Relaxed point defects in AsV3Ag4Hg4O16 (C2)

Each is one defect in a periodic cell, named by the atoms that it adds and removes. Nearby atoms may have rearranged, and its site needn't be the most stable one. Unless it was free, the lattice is the bulk crystal's, which may come from another functional.

Ag in place of one O atom (Ag13As3Hg12O47V9, charge -3), loosely relaxed in r2SCAN:
84
Lattice="0 10.1526 0 10.1496 5.0763 0.0008 -0.795 0 -11.7859" pbc="T T T"
Ag 9.262 5.269 -11.725
Ag 2.543 5.395 -11.657
Hg -0.768 7.214 -11.489
O 8.293 7.554 -11.281
O 3.588 9.962 -10.965
O 4.889 12.724 -10.907
O -0.242 4.792 -10.793
O 6.647 4.775 -10.766
O 1.73 7.796 -10.762
O 2.061 2.33 -9.897
O 5.179 7.407 -9.818
O 0.103 10.301 -9.799
O 6.899 10.708 -9.83
O 3.439 5.149 -9.668
O 9.127 12.397 -9.431
Ag 7.955 4.784 -8.963
Hg 7.716 7.962 -8.975
Ag 4.612 9.751 -9.027
V 1.182 1.136 -8.9
Hg 4.41 2.801 -8.9
Ag 0.843 4.462 -8.939
V 4.406 6.229 -8.755
Hg 1.362 8.021 -8.69
V 7.787 11.538 -8.679
O 2.316 10.262 -8.062
O 6.81 12.784 -7.909
O 0.345 2.083 -7.822
O 5.517 5.362 -7.815
O 3.442 7.215 -7.695
O 8.352 10.45 -7.466
O 5.628 10.017 -7.157
O 1.92 4.641 -7.068
O 4.016 2.688 -6.884
O 8.926 14.675 -6.884
Ag 8.063 6.494 -6.77
O 0.912 7.898 -6.638
V 6.976 9.404 -6.332
Ag 3.049 10.447 -6.077
V 2.898 3.747 -6.023
Ag 0.145 5.855 -5.932
Hg 6.47 12.703 -5.857
O 6.516 7.886 -5.737
V -0.22 8.896 -5.719
Hg 3.752 7.634 -5.583
Hg 9.655 8.322 -5.594
Ag 5.883 5.456 -5.517
O 1.967 2.648 -5.037
O 3.741 4.83 -5.016
O 7.126 10.416 -4.968
O 0.617 10.062 -4.837
O 8.919 12.876 -4.759
O 7.597 5.376 -4.169
O 3.999 10.524 -4.197
O 1.947 7.509 -3.891
O 5.89 12.741 -3.863
O 0.496 5.188 -3.639
O 9.327 7.383 -3.227
Hg 4.905 7.78 -3.221
Ag 8.269 9.77 -3.211
V 4.941 11.417 -3.121
Hg 1.486 2.879 -3.019
Ag 4.664 4.707 -2.979
Ag 1.629 9.796 -2.954
V 8.191 6.209 -2.806
V 1.403 6.36 -2.778
Hg 8.312 12.982 -2.786
O 5.871 10.366 -2.184
O 3.821 2.189 -2.119
O 6.865 7.15 -2.056
O 2.66 5.544 -1.945
O 8.92 5.062 -1.761
O 0.362 7.345 -1.706
O 8.966 9.834 -1.077
O 1.145 2.994 -0.956
O 5.62 4.625 -0.994
O 4.281 7.815 -0.971
O 2.297 9.865 -0.882
O 7.646 12.737 -0.802
As 9.973 8.84 -0.157
Hg 3.349 2.095 -0.104
Ag 6.766 10.355 -0.104
As 6.628 3.721 -0.003
Hg 6.563 7.151 -0.005
As 3.383 8.882 -0.022

Ag in place of one O atom (Ag13As3Hg12O47V9, charge +2, atomic moments summing to 0.8 μB), loosely relaxed in r2SCAN:
84
Lattice="0 10.1526 0 10.1496 5.0763 0.0008 -0.795 0 -11.7859" pbc="T T T"
As 5.9 3.876 -11.775
Ag 2.611 5.377 -11.77
As 2.546 8.902 -11.771
Ag 9.326 5.354 -11.704
Hg 5.941 7.247 -11.668
Ag 5.972 10.51 -11.748
O 0.229 4.856 -10.914
O 3.539 9.95 -10.891
O 4.996 12.816 -10.934
O 6.808 4.907 -10.795
O 1.697 7.732 -10.829
O 8.527 7.741 -10.848
O 2.01 2.321 -9.821
O 3.649 5.273 -9.754
O 8.879 12.439 -9.826
O 5.52 7.498 -9.676
O 0.121 10.296 -9.706
O 6.881 10.369 -9.728
Hg 4.378 2.902 -8.961
Ag 1.206 4.675 -8.977
Hg 7.949 8.057 -8.87
V 1.081 1.21 -8.798
Ag 7.84 4.759 -8.828
V 4.533 6.337 -8.766
Hg 1.076 7.971 -8.849
Ag 4.428 9.796 -8.849
V 7.818 11.455 -8.83
O 6.77 12.641 -8.02
O 3.43 7.397 -7.872
O 0.057 2.283 -7.824
O 2.12 10.433 -7.843
O 5.52 5.429 -7.742
O 8.734 10.528 -7.736
O 2.002 4.8 -6.951
O 3.923 2.766 -6.945
O 0.546 7.856 -6.851
O 7.38 8.008 -6.862
O 8.68 4.795 -6.787
O 5.27 9.85 -6.797
Ag -0.036 5.324 -6.117
Hg 6.155 12.764 -6.057
V 2.961 3.834 -5.927
Hg 2.977 7.367 -5.892
V 6.314 8.927 -5.894
V 9.728 14.011 -5.86
Ag 6.363 5.508 -5.775
Hg 9.745 7.291 -5.824
Ag 2.894 10.493 -5.79
O 3.937 4.853 -4.996
Ag 7.802 10.892 -4.969
O 2.038 2.701 -4.929
O 0.557 9.988 -4.945
O 5.569 7.802 -4.819
O 8.826 12.892 -4.8
O 0.653 5.286 -4.081
O 4.163 10.317 -4.009
O 5.805 12.669 -4.006
O 7.358 5.281 -3.885
O 2.528 7.48 -3.904
O 9.155 7.54 -3.849
Hg 1.483 2.891 -2.951
Ag 4.826 4.689 -2.991
V 1.523 6.292 -3.019
Ag 1.495 9.783 -2.975
V 4.992 11.419 -3.031
V 8.258 6.307 -2.891
Hg 4.785 7.975 -2.896
Ag 7.941 9.342 -2.826
Hg 8.251 13.16 -2.835
O 2.514 5.314 -2.065
O 0.459 7.297 -2.05
O 6.147 10.524 -2.124
O 3.877 2.15 -2.033
O 9.303 5.355 -1.977
O 7.159 7.258 -1.892
O 0.956 2.705 -0.954
O 5.686 4.806 -0.967
O 4.308 7.794 -0.894
O 2.292 9.835 -0.924
O 9.128 9.853 -0.932
O 7.734 12.95 -0.854
Hg 3.335 2.081 -0.029
As 0.025 3.827 -0.022
Hg 0.027 7.187 -0.035

Ag in place of one O atom (Ag13As3Hg12O47V9, charge -2, atomic moments summing to 0.8 μB), loosely relaxed in r2SCAN:
84
Lattice="0 10.1526 0 10.1496 5.0763 0.0008 -0.795 0 -11.7859" pbc="T T T"
Ag -0.792 0.268 -11.762
As 5.824 3.79 -11.776
Hg 5.863 7.204 -11.752
Ag 2.589 5.453 -11.624
Hg 9.369 12.344 -11.543
O 8.352 7.64 -11.035
O 3.575 9.981 -10.965
O -0.129 4.859 -10.878
O 4.918 12.77 -10.886
O 6.667 4.842 -10.772
O 1.734 7.785 -10.752
O 2.08 2.364 -9.872
O 0.197 10.295 -9.842
O 6.92 10.669 -9.831
O 5.366 7.454 -9.741
O 3.566 5.221 -9.618
O 9.077 12.464 -9.494
Ag 1.024 4.574 -9.071
Ag 8.102 4.702 -9.091
Ag 4.655 9.78 -9.039
V 1.253 1.104 -8.903
Hg 4.409 2.864 -8.877
Hg 7.888 8.092 -8.843
V 4.538 6.292 -8.696
Hg 1.395 7.923 -8.677
V 7.792 11.554 -8.705
O 2.389 10.205 -8.11
O 6.76 12.737 -7.908
O 0.409 1.992 -7.772
O 5.614 5.418 -7.715
O 3.533 7.262 -7.659
O 8.418 10.488 -7.503
O 1.82 4.658 -7.081
O 5.646 9.93 -7.125
O 8.929 14.662 -6.954
O 3.936 2.72 -6.865
Ag 7.774 6.321 -6.815
O 0.846 7.757 -6.667
V 7.022 9.338 -6.342
Ag 3.061 10.442 -6.101
V 2.788 3.763 -6.024
Ag -0.065 5.706 -5.876
Hg 6.435 12.659 -5.862
Hg 9.639 8.076 -5.831
V -0.22 8.861 -5.791
O 6.573 7.862 -5.634
Hg 3.777 7.654 -5.53
Ag 5.73 5.412 -5.289
O 1.816 2.672 -5.05
O 3.597 4.828 -4.979
O 7.298 10.397 -5.028
O 0.655 10.019 -4.935
O 8.908 12.909 -4.786
O 3.947 10.56 -4.189
O 7.498 5.266 -4.055
O 1.957 7.466 -3.873
O 5.867 12.706 -3.872
O 0.433 5.161 -3.721
O 9.262 7.402 -3.573
Hg 4.902 7.783 -3.142
Ag 8.205 9.797 -3.15
V 4.883 11.437 -3.098
Hg 1.399 2.869 -3.007
Ag 1.64 9.763 -3.014
Ag 4.495 4.671 -2.881
V 8.207 6.26 -2.866
V 1.329 6.322 -2.808
Hg 8.264 13.072 -2.826
O 5.815 10.372 -2.177
O 3.776 2.235 -2.098
O 6.971 7.237 -2.025
O 2.509 5.487 -1.887
O 9.076 5.232 -1.823
O 0.268 7.318 -1.77
O 5.601 4.71 -0.96
O 8.931 9.754 -1.048
O 1.02 2.827 -0.949
O 4.338 7.768 -0.896
O 2.321 9.8 -0.928
O 7.631 12.836 -0.835
Hg 3.343 2.112 -0.081
As 9.992 8.846 -0.107
Ag 6.747 10.427 -0.107
As 3.4 8.867 -0.012

Ag in place of one Hg atom (Ag13As3Hg11O48V9, charge -1), loosely relaxed in r2SCAN:
84
Lattice="0 10.1526 0 10.1496 5.0763 0.0008 -0.795 0 -11.7859" pbc="T T T"
Ag 2.607 5.399 -11.773
Ag 9.329 5.423 -11.752
Hg -0.777 7.254 -11.781
As 2.614 8.946 -11.751
Hg 6.06 7.316 -11.717
O 0.227 4.865 -10.919
O 6.916 4.885 -10.871
O 8.476 7.797 -10.902
O 5.037 12.884 -10.891
O 1.704 7.794 -10.839
O 3.595 9.947 -10.815
O 2.096 2.356 -9.805
O 3.604 5.307 -9.804
O 0.157 10.356 -9.788
O 6.896 10.467 -9.839
O 8.916 12.501 -9.785
O 5.5 7.467 -9.747
Hg 4.516 2.92 -8.883
Ag 1.021 4.705 -8.876
V 1.123 1.232 -8.84
Ag 7.877 4.853 -8.831
V 4.536 6.323 -8.819
Ag 7.919 7.939 -8.81
Hg 1.139 7.983 -8.839
Ag 4.588 9.801 -8.828
V 7.881 11.41 -8.845
O 0.122 2.297 -7.875
O 5.526 5.336 -7.859
O 3.482 7.372 -7.861
O 2.126 10.398 -7.896
O 8.826 10.396 -7.878
O 6.879 12.516 -7.889
O 3.959 2.781 -6.907
O 1.927 4.806 -6.907
O 0.585 7.837 -6.861
O 8.756 4.843 -6.799
O 7.327 7.835 -6.76
O 5.371 9.911 -6.793
V 2.941 3.854 -5.944
Ag 6.397 5.461 -5.87
Hg 3.02 7.338 -5.868
Hg 9.698 7.3 -5.909
V -0.396 8.915 -5.87
Ag 3.016 10.49 -5.926
Ag 9.721 10.485 -5.89
Hg 6.363 12.381 -5.912
V 6.381 8.918 -5.83
O 2 2.73 -4.959
O 3.893 4.892 -4.996
O 0.584 9.907 -4.912
O 7.373 9.947 -4.893
O 8.782 12.876 -4.896
O 5.392 7.809 -4.835
O 0.569 5.312 -3.943
O 7.259 5.303 -3.87
O 9.229 7.402 -3.908
O 2.472 7.472 -3.896
O 3.845 10.42 -3.921
O 5.834 12.504 -3.931
Hg 1.456 2.914 -2.984
Ag 4.863 4.737 -3.032
V 1.504 6.329 -2.96
Ag 8.293 9.811 -2.953
V 4.834 11.406 -2.968
V 8.252 6.305 -2.929
Hg 4.865 7.984 -2.869
Ag 1.497 9.801 -2.927
Hg 8.215 13.037 -2.925
O 3.845 2.351 -2.009
O 9.246 5.305 -1.988
O 2.513 5.354 -2.016
O 0.471 7.391 -1.996
O 5.799 10.394 -2.008
O 7.278 7.398 -1.948
O 0.957 2.747 -0.981
O 5.734 4.831 -0.988
O 9.175 9.94 -0.964
O 4.342 7.809 -0.872
O 2.411 9.923 -0.91
O 7.685 12.892 -0.918
Hg 3.357 2.208 -0.016
As 0.004 3.845 -0.028
As 6.736 3.882 -0.026
Ag 6.777 10.485 -0.043

Hg in place of one O atom (Ag12As3Hg13O47V9, charge -2), loosely relaxed in r2SCAN:
84
Lattice="0 10.1526 0 10.1496 5.0763 0.0008 -0.795 0 -11.7859" pbc="T T T"
Hg 2.664 2.171 -11.762
Ag 6.008 10.474 -11.754
Hg 9.294 12.416 -11.755
As -0.666 3.943 -11.682
As 5.981 3.869 -11.745
Ag 2.546 5.419 -11.666
Ag 9.345 5.4 -11.685
Hg 6.305 7.554 -11.371
O 1.59 7.828 -11.028
O 6.973 4.864 -10.811
O 0.318 4.952 -10.751
O 3.17 10.11 -10.754
O 5.144 12.818 -10.818
O 8.642 7.852 -10.702
O 4.024 5.411 -10.07
O 2.139 2.469 -9.755
O 7.069 10.458 -9.845
O 0.214 10.395 -9.732
O 8.913 12.508 -9.719
Ag 4.564 9.891 -9.088
O 5.424 7.645 -8.976
Hg 1.082 8.076 -9.011
V 1.249 1.243 -8.836
Hg 4.544 2.919 -8.841
Ag 7.793 4.806 -8.761
Ag 1.08 4.739 -8.704
V 4.465 6.276 -8.667
Hg 8.02 8.013 -8.706
V 7.891 11.447 -8.75
O 2.909 6.794 -7.98
O 0.189 2.281 -7.88
O 2.242 10.433 -7.854
O 6.964 12.714 -7.898
O 8.887 10.465 -7.776
O 5.35 5.201 -7.668
O 5.928 10.282 -7.373
O 0.4 7.913 -7.021
O 3.921 2.698 -6.886
O 8.687 4.923 -6.77
O 7.505 7.892 -6.711
O 1.655 4.522 -6.626
V 6.3 9.101 -6.211
Hg 2.522 7.03 -5.984
Hg -0.221 2.164 -5.894
O 4.81 8.278 -5.879
Ag 3.069 10.31 -5.859
Hg 6.35 12.507 -5.933
V 9.675 13.996 -5.906
V 2.91 3.683 -5.836
Ag 6.333 5.505 -5.799
Ag 9.476 10.41 -5.677
O 3.812 4.819 -4.972
O 0.623 9.821 -4.981
O 6.959 9.884 -4.855
O 8.752 12.843 -4.915
O 2.215 2.501 -4.758
O 7.405 5.292 -3.978
O 2.159 7.323 -3.987
O 9.608 7.284 -3.906
O 3.933 10.299 -3.854
O 5.81 12.543 -3.948
Hg 4.844 7.506 -3.814
O 0.305 5.157 -3.732
Ag 4.912 4.695 -3.057
V 8.398 6.326 -3.011
Ag 1.471 9.796 -2.979
V 4.887 11.375 -2.968
V 1.287 6.269 -2.888
Ag 8.108 9.769 -2.882
Hg 8.155 13.141 -2.931
Hg 1.525 2.86 -2.821
O 7.482 7.542 -2.311
O 3.865 2.304 -2.013
O 0.321 7.438 -2.007
O 9.167 5.336 -1.856
O 2.346 5.414 -1.876
O 5.888 10.484 -1.942
Hg 5.064 7.294 -1.262
O 5.729 4.673 -0.987
O 2.162 10.051 -0.922
O 7.735 12.907 -0.886
O 1.053 2.8 -0.782
O 9.268 9.961 -0.849
As 3.328 9.02 -0.16

Hg in place of one O atom (Ag12As3Hg13O47V9, charge -1, atomic moments summing to 0.8 μB), loosely relaxed in r2SCAN:
84
Lattice="0 10.1526 0 10.1496 5.0763 0.0008 -0.795 0 -11.7859" pbc="T T T"
Ag 6.004 10.452 -11.783
Hg 2.606 2.12 -11.727
As -0.771 3.844 -11.75
As 5.966 3.865 -11.73
Ag 9.328 5.327 -11.689
Hg 9.258 12.301 -11.686
Ag 2.451 5.299 -11.636
Hg 6.132 7.348 -11.568
O 1.504 7.782 -10.899
O 0.198 4.83 -10.777
O 6.929 4.903 -10.801
O 8.478 7.752 -10.826
O 5.091 12.839 -10.82
O 3.188 10.026 -10.711
O 3.764 5.266 -9.911
O 7.102 10.403 -9.94
O 2.098 2.401 -9.728
O 0.138 10.388 -9.655
O 8.806 12.486 -9.669
O 5.459 7.554 -9.471
Ag 4.586 9.883 -9.065
Hg 0.981 8.012 -8.89
V 1.189 1.23 -8.765
Hg 4.53 2.908 -8.831
Ag 7.855 4.726 -8.77
V 4.46 6.31 -8.751
Hg 8.019 7.887 -8.8
Ag 1.026 4.692 -8.746
V 7.793 11.361 -8.719
O 3.139 7.146 -7.945
O 6.965 12.741 -7.863
O 0.182 2.317 -7.801
O 2.193 10.414 -7.809
O 8.884 10.418 -7.812
O 5.414 5.355 -7.721
O 6.129 10.319 -7.565
O 3.949 2.72 -6.868
O 0.435 7.866 -6.883
O 7.472 7.823 -6.809
O 1.823 4.699 -6.738
O 8.708 4.914 -6.737
V 6.439 9.187 -6.317
V 2.956 3.773 -5.866
Hg 2.651 7.152 -5.947
O 4.894 8.54 -5.934
Hg 6.385 12.564 -5.894
Hg -0.287 2.234 -5.819
Ag 6.429 5.573 -5.85
Ag 3.058 10.388 -5.841
Ag 9.619 10.478 -5.752
V 9.702 14.031 -5.833
O 3.91 4.849 -4.982
O 7.168 9.96 -4.989
O 0.621 9.915 -4.935
O 2.133 2.64 -4.811
O 8.76 12.922 -4.825
Hg 5.049 7.557 -3.958
O 7.329 5.452 -3.908
O 2.218 7.358 -3.947
O 5.833 12.548 -3.909
O 0.36 5.209 -3.773
O 9.448 7.42 -3.833
O 3.918 10.365 -3.847
Ag 4.935 4.674 -3.028
Ag 1.543 9.778 -2.958
V 1.341 6.274 -2.883
V 8.397 6.331 -2.902
Ag 8.106 9.708 -2.947
V 4.901 11.385 -2.935
Hg 8.212 13.1 -2.85
Hg 1.545 2.874 -2.842
O 3.889 2.296 -1.951
O 9.278 5.211 -1.973
O 5.9 10.427 -1.955
O 2.413 5.37 -1.906
O 0.384 7.378 -1.922
O 7.57 7.462 -1.908
Hg 4.655 7.273 -1.405
O 5.78 4.76 -0.967
O 9.216 9.902 -0.928
O 2.151 9.997 -0.852
O 0.987 2.715 -0.836
O 7.724 12.888 -0.838
As 3.243 8.947 -0.036

V in place of one O atom (Ag12As3Hg12O47V10, charge +1), loosely relaxed in r2SCAN:
84
Lattice="0 10.1526 0 10.1496 5.0763 0.0008 -0.795 0 -11.7859" pbc="T T T"
Hg 2.607 1.927 -11.743
As 6.074 3.987 -11.746
As -0.588 3.888 -11.644
Hg 6.339 8.405 -11.249
O 1.676 7.878 -11.053
O 4.966 2.998 -10.896
O 7.073 4.984 -10.858
O 4.202 6.305 -10.886
O 0.486 4.871 -10.787
O 3.482 10.019 -10.741
O 8.591 7.988 -10.599
O 6.892 10.569 -9.919
O 8.898 12.545 -9.848
O 2.142 2.427 -9.702
O 0.145 10.533 -9.731
V 4.557 6.46 -9.085
Hg 1.073 8.165 -9.047
O 5.684 7.694 -8.949
V 7.879 11.474 -8.889
Hg 4.482 2.858 -8.816
Ag 7.826 4.834 -8.777
Ag 4.542 9.933 -8.812
V 1.198 1.284 -8.743
Ag 1.156 4.734 -8.703
Hg 8.17 7.981 -8.526
O 5.204 5.105 -8.295
O 3.114 6.97 -8.267
O 8.833 10.398 -7.962
O 2.195 10.348 -7.904
O 6.876 12.547 -7.914
O 0.268 2.291 -7.63
O 0.506 8.011 -7.016
O 5.58 9.984 -6.886
O 3.833 2.558 -6.84
O 1.971 4.777 -6.718
O 8.57 4.863 -6.747
O 7.499 7.767 -6.572
Hg 2.774 7.153 -6.185
Ag 6.253 5.406 -6.06
Ag 3.016 10.353 -5.921
Ag 9.529 10.446 -5.927
Hg 6.332 12.286 -5.929
V 9.657 14.011 -5.905
V 3 3.74 -5.842
V 6.249 8.811 -5.831
Hg -0.34 2.194 -5.641
O 4.987 7.727 -5.261
O 4.159 4.703 -5.058
O 8.774 12.78 -4.988
O 0.451 9.912 -4.877
O 2.024 2.762 -4.753
O 7.014 9.642 -4.586
O 2.22 7.215 -4.15
O 7.343 5.244 -3.926
O 0.133 5.269 -3.926
O 3.828 10.347 -3.941
O 5.888 12.373 -3.925
O 9.198 7.406 -3.649
V 1.222 6.239 -3.084
Hg 4.458 7.412 -3.092
Ag 1.55 9.747 -2.961
V 4.838 11.291 -2.971
Hg 8.164 13.032 -3.004
Ag 4.722 4.478 -2.945
V 8.2 6.212 -2.861
Hg 1.515 2.804 -2.761
Ag 8.148 9.705 -2.709
O 2.212 5.208 -2.131
O 0.373 7.443 -2.103
O 3.935 2.332 -1.997
O 5.767 10.288 -1.975
O 9.174 5.241 -1.889
O 6.989 7.149 -1.833
O 5.928 4.939 -1.069
O 2.708 9.894 -1.071
O 7.673 12.97 -0.926
V 5.586 6.788 -0.829
O 9.372 9.925 -0.828
O 1.007 2.628 -0.732
Ag 3.106 5.667 -0.18
Hg 0.011 7.359 -0.075
As 3.712 8.847 -0.118
Ag 6.573 10.963 -0.059
Ag 0.182 0.278 -0.013

V in place of one O atom (Ag12As3Hg12O47V10, charge -1), loosely relaxed in r2SCAN:
84
Lattice="0 10.1526 0 10.1496 5.0763 0.0008 -0.795 0 -11.7859" pbc="T T T"
As -0.729 3.889 -11.774
Ag 2.467 5.453 -11.756
Hg 2.661 2.22 -11.66
Ag 9.296 5.366 -11.673
O 1.677 7.784 -11.128
O 0.304 4.89 -10.872
Hg 5.741 8.11 -10.947
O 7.167 4.569 -10.752
O 8.511 7.872 -10.807
O 5.187 12.749 -10.849
O 3.088 10.118 -10.661
O 4.06 5.269 -10.207
O 2.126 2.46 -9.664
O 0.143 10.421 -9.684
O 7.11 10.37 -9.73
O 8.995 12.455 -9.747
O 6.088 6.961 -9.128
Hg 1.141 8.061 -9.087
Ag 4.365 9.786 -8.968
Ag 1.243 4.697 -8.855
V 1.216 1.216 -8.785
Hg 4.681 2.663 -8.821
V 4.642 6.053 -8.824
V 8.048 11.364 -8.757
Ag 7.856 4.683 -8.703
Hg 8.234 8.012 -8.705
O 3.406 7.227 -8.309
O 0.253 2.277 -7.757
O 2.169 10.33 -7.841
O 9.084 10.351 -7.841
O 7.027 12.421 -7.766
O 5.047 4.902 -7.64
O 5.473 9.78 -7.164
O 0.531 7.929 -7.05
O 3.999 2.453 -6.825
O 2.117 4.721 -6.844
O 8.692 4.854 -6.695
O 7.602 7.867 -6.694
Hg 2.865 7.059 -6.315
V 6.256 8.8 -6.011
V 3.105 3.674 -5.904
Ag 6.341 5.404 -5.893
V -0.375 8.881 -5.9
Ag 3.075 10.369 -5.895
Hg -0.305 2.12 -5.791
Ag 9.714 10.332 -5.822
Hg 6.433 12.237 -5.807
O 5.122 7.674 -5.353
O 2.021 2.717 -4.881
O 4.101 4.565 -4.895
O 0.64 9.837 -4.915
O 8.854 12.827 -4.901
O 6.901 9.856 -4.824
O 2.033 7.091 -4.403
O 3.785 10.679 -3.885
O 0.19 5.078 -3.787
O 7.105 5.378 -3.78
O 9.338 7.219 -3.807
O 5.987 12.414 -3.79
Hg 3.762 8.106 -3.318
V 1.286 6.181 -3.083
Ag 8.139 9.923 -2.98
Hg 1.552 2.841 -2.882
V 8.121 6.392 -2.891
Ag 1.325 9.859 -2.863
V 4.892 11.412 -2.867
Hg 8.282 13.051 -2.911
Ag 4.856 4.766 -2.762
O 2.404 5.301 -2.168
O 7.192 7.793 -2.172
O 0.518 7.409 -2.099
O 4.048 2.434 -1.866
O 5.659 10.144 -1.946
O 8.924 5.437 -1.777
V 5.575 8.081 -1.518
O 5.044 6.539 -1.28
O 1.006 2.742 -0.881
O 9.249 9.966 -0.937
O 2.208 10.074 -0.9
O 7.8 12.828 -0.91
As 3.415 9.05 -0.167
As 6.768 3.936 -0.019
Ag 6.924 10.737 -0.02
Hg 10.12 12.401 -0.041

V in place of one O atom (Ag12As3Hg12O47V10, charge -2, atomic moments summing to 0.9 μB), loosely relaxed in r2SCAN:
84
Lattice="0 10.1526 0 10.1496 5.0763 0.0008 -0.795 0 -11.7859" pbc="T T T"
As -0.669 3.885 -11.759
Ag 2.449 5.481 -11.755
As 5.988 3.947 -11.747
Ag 9.313 5.345 -11.663
Hg 2.697 2.317 -11.618
O 1.652 7.819 -11.132
Hg 5.913 8.086 -11.041
O 0.378 4.854 -10.848
O 8.596 7.835 -10.8
O 5.191 12.73 -10.814
O 7.255 4.435 -10.701
O 3.027 10.168 -10.684
O 4.035 5.255 -10.147
O 9.058 12.421 -9.751
O 7.202 10.325 -9.706
O 2.128 2.479 -9.63
O 0.135 10.455 -9.623
O 6.142 6.886 -9.173
Hg 1.196 8.054 -9.089
Ag 4.409 9.734 -9.086
Ag 1.279 4.708 -8.829
V 4.682 6.048 -8.805
Hg 4.708 12.778 -8.794
V 1.255 1.209 -8.745
Ag 7.885 4.671 -8.658
Hg 8.307 7.976 -8.724
V 8.116 11.348 -8.742
O 3.485 7.255 -8.258
O 2.233 10.286 -7.86
O 9.177 10.372 -7.822
O 7.074 12.394 -7.756
O 0.34 2.248 -7.661
O 5.102 4.874 -7.639
O 5.485 9.73 -7.25
O 0.548 7.893 -7.08
O 2.178 4.724 -6.865
O 4.007 2.411 -6.814
O 8.758 4.847 -6.673
O 7.736 7.953 -6.722
Hg 2.872 7.052 -6.278
V 6.293 8.781 -6.094
V 3.11 3.647 -5.917
Ag 6.365 5.291 -5.882
V -0.32 8.842 -5.902
Ag 3.154 10.314 -5.911
Ag 9.638 10.259 -5.772
Hg 6.473 12.213 -5.792
Hg -0.316 2.062 -5.712
O 5.251 7.545 -5.527
O 1.987 2.761 -4.894
O 4.13 4.519 -4.911
O 0.741 9.782 -4.946
O 6.822 9.845 -4.857
O 8.884 12.819 -4.9
O 1.823 6.951 -4.472
O 3.744 10.851 -3.902
O 7.141 5.287 -3.808
O 6.009 12.449 -3.78
O -0.014 5.033 -3.704
O 9.436 7.066 -3.698
Hg 3.764 8.185 -3.521
V 1.124 6.165 -3.091
Ag 4.691 5.323 -2.983
Hg 1.576 2.853 -2.882
V 8.055 6.388 -2.871
Ag 1.315 9.853 -2.881
Ag 7.985 9.907 -2.88
V 4.866 11.51 -2.856
Hg 8.227 13.158 -2.922
O 7.048 7.748 -2.376
O 2.286 5.318 -2.193
O 0.427 7.46 -2.112
O 5.571 10.185 -1.96
O 4.053 2.512 -1.826
O 8.661 5.504 -1.582
V 5.438 8.168 -1.492
O 4.919 6.607 -1.187
O 1.047 2.741 -0.88
O 9.292 9.973 -0.888
O 2.105 10.09 -0.889
O 7.709 12.821 -0.924
As 3.353 9.102 -0.188
Hg 10.057 12.444 -0.052
Ag 6.938 10.744 -0.01

As in place of one O atom (Ag12As4Hg12O47V9, charge -3), loosely relaxed in r2SCAN:
84
Lattice="0 10.1526 0 10.1496 5.0763 0.0008 -0.795 0 -11.7859" pbc="T T T"
As 9.235 8.938 -11.739
Hg 2.458 2.348 -11.622
Ag 2.676 5.482 -11.642
As 2.38 8.917 -11.606
O 6.893 4.903 -10.944
O 4.998 12.91 -10.897
O 0.071 4.861 -10.802
O 8.273 7.829 -10.821
O 3.065 10.179 -10.698
O 1.46 7.79 -10.649
O 6.87 10.469 -10.025
O 0.174 0.437 -9.854
O 8.855 12.585 -9.936
O 3.619 5.263 -9.689
O 5.427 7.467 -9.662
O 2.231 2.466 -9.571
Ag 4.447 9.842 -9.114
Ag 7.843 4.748 -9.002
V 7.85 11.433 -9.035
Ag 1.152 4.729 -8.93
V 1.158 1.279 -8.791
Hg 4.668 2.957 -8.817
Hg 7.922 7.939 -8.801
V 4.496 6.347 -8.706
Hg 0.959 7.912 -8.669
O 8.788 10.373 -8.098
O 6.919 12.528 -8.061
O 0.139 2.37 -7.846
O 3.377 7.355 -7.788
O 2.04 10.333 -7.837
O 5.534 5.414 -7.744
O 5.584 9.842 -7.356
O 8.871 4.925 -7.152
O 2.108 4.617 -6.981
O 7.44 7.718 -6.8
O 4.359 2.776 -6.736
O 0.448 7.693 -6.689
Ag 0.04 5.361 -6.192
V 6.366 8.957 -6.162
V 9.645 14.133 -5.968
V 3.175 3.841 -5.899
Ag 2.977 10.504 -5.931
Hg 6.397 12.032 -5.881
Hg -0.183 2.3 -5.839
Ag 6.563 5.43 -5.835
Hg 2.971 7.382 -5.773
O 5.238 8.17 -5.247
O 0.57 10.077 -5.116
O 3.965 5.051 -5.02
O 2.295 2.76 -4.886
As 8.041 10.318 -4.888
O 8.481 13.486 -4.934
O 0.936 5.205 -3.993
O 7.379 5.669 -3.85
O 3.72 10.526 -3.946
O 9.616 7.432 -3.831
O 2.524 7.551 -3.77
O 5.556 12.662 -3.662
Ag 5.181 4.781 -3.166
Ag 1.55 9.762 -3.105
Hg 8.043 12.12 -3.027
Hg 1.477 3.134 -2.865
V 1.562 6.343 -2.914
V 8.629 6.266 -2.889
V 4.56 11.514 -2.852
Hg 5.167 7.563 -2.803
Ag 7.525 9.284 -2.618
O 9.517 5.02 -2.174
O 0.226 7.249 -2.198
O 3.466 2.379 -1.875
O 2.475 5.52 -1.765
O 5.471 10.507 -1.834
O 8.012 7.263 -1.613
O 5.692 4.836 -0.963
O 9.129 9.937 -0.957
O 7.697 12.928 -0.983
O 2.12 9.611 -0.924
O 0.839 2.721 -0.812
O 4.325 7.859 -0.454
As 6.734 3.843 -0.078
Hg 10.107 12.384 -0.15
Ag 10.11 5.403 -0.043
Hg 6.557 7.214 -0.018
Ag 6.592 10.507 -0.044
